Relaxed point defects in Mg3GaN (Pm-3m)

Each is one defect in a periodic cell, named by the atoms that it adds and removes. Nearby atoms may have rearranged, and its site needn't be the most stable one. Unless it was free, the lattice is the bulk crystal's, which may come from another functional.

One Mg vacancy (Ga10Mg29N10), relaxed in r2SCAN:
49
Lattice="8.5182 0 -4.2591 4.2591 0 8.5182 0 -8.5182 4.2591" pbc="T T T"
N 6.39 -2.112 -2.127
Mg 8.516 -2.131 -2.133
Ga 4.25 -4.248 0.002
Ga 8.517 -4.229 -0.022
Mg 2.126 -2.121 0.003
Mg 6.392 -2.14 0.002
Ga 4.259 -0.01 0.004
Ga 8.52 -0.03 0.022
Mg 6.493 -6.388 0.053
Mg 6.505 -8.457 2.125
N 2.104 -6.388 2.145
N 6.24 -6.388 2.127
Mg 2.126 -4.258 2.148
Mg 6.496 -4.318 2.122
Mg 10.532 -4.32 2.135
N 2.128 -2.112 2.126
Mg 4.259 -2.13 2.13
N 6.391 -2.147 2.133
Mg 8.521 -2.128 2.133
N 10.647 -2.147 2.127
Mg 6.392 -0.001 2.112
Mg 4.204 -6.392 2.178
Mg 6.532 -6.388 4.197
Mg 10.544 -6.389 4.206
Mg 1.986 -6.389 4.322
Ga 4.259 -4.249 4.255
Ga 8.522 -4.23 4.288
Mg 2.126 -2.119 4.257
Mg 6.392 -2.138 4.256
Mg 10.648 -2.13 4.259
Ga 4.269 -0.011 4.257
Ga 8.509 -0.003 4.261
Mg 4.315 -6.385 6.34
Mg 2.022 -8.459 6.396
Mg 10.658 -8.517 6.388
N 2.278 -6.389 6.392
N 6.414 -6.389 6.373
Mg 8.535 -6.396 6.433
N 10.648 -6.389 6.389
Mg 6.412 -4.264 6.374
Mg 10.637 -4.261 6.389
Mg 4.25 -2.177 6.385
N 6.389 -2.13 6.389
Mg 8.527 -2.082 6.392
Mg 6.389 -6.389 8.518
Ga 4.269 -4.256 8.516
Ga 4.255 -0.029 8.489
Mg 4.242 -6.381 10.604
Mg 6.365 -8.514 10.662

One N vacancy (Ga10Mg30N9), relaxed in r2SCAN:
49
Lattice="8.5182 0 -4.2591 4.2591 0 8.5182 0 -8.5182 4.2591" pbc="T T T"
Mg 8.51 -2.156 -2.118
N 6.389 -2.129 -2.092
Mg 6.362 -6.389 0.016
Ga 4.259 -4.25 0.001
Mg 6.382 -2.128 0.018
Ga 8.576 -4.296 0.061
Mg 6.362 -8.517 2.143
Mg 4.25 -6.388 2.102
N 6.36 -6.39 2.142
Mg 8.441 -6.388 2.125
Mg 2.128 -4.278 2.094
Mg 6.368 -4.26 2.123
Mg 10.655 -4.163 2.141
N 2.109 -2.184 2.11
Mg 4.249 -2.158 2.117
N 6.389 -2.13 2.13
Mg 8.528 -2.101 2.143
N 10.668 -2.075 2.149
Mg 2.123 -0.096 2.119
Ga 8.577 -8.476 4.214
Mg 2.136 -6.391 4.176
Ga 8.574 -4.298 4.209
Mg 6.396 -2.131 4.241
Ga 0.055 -8.482 4.319
Ga 4.204 -8.479 4.309
Mg 6.389 -6.389 4.259
Mg 10.641 -6.386 4.343
Ga 4.2 -4.301 4.305
Mg 2.13 -2.13 4.259
Mg 10.651 -2.101 4.284
Ga 8.518 -0.009 4.258
Mg 6.399 -0.001 6.345
Mg 6.41 -8.517 6.395
Mg 10.649 -8.499 6.424
Mg 4.336 -6.389 6.393
N 6.418 -6.388 6.377
Mg 8.528 -6.39 6.416
N 10.658 -6.382 6.426
Mg 6.415 -4.26 6.376
Mg 10.638 -4.258 6.432
Mg 4.267 -2.103 6.377
N 6.388 -2.131 6.351
Mg 8.518 -2.13 6.389
Ga 4.202 -8.481 8.458
Mg 6.415 -6.388 8.502
Ga 4.204 -4.295 8.459
Mg 6.385 -2.158 8.493
Mg 4.259 -6.389 10.648
N 6.379 -6.395 10.611
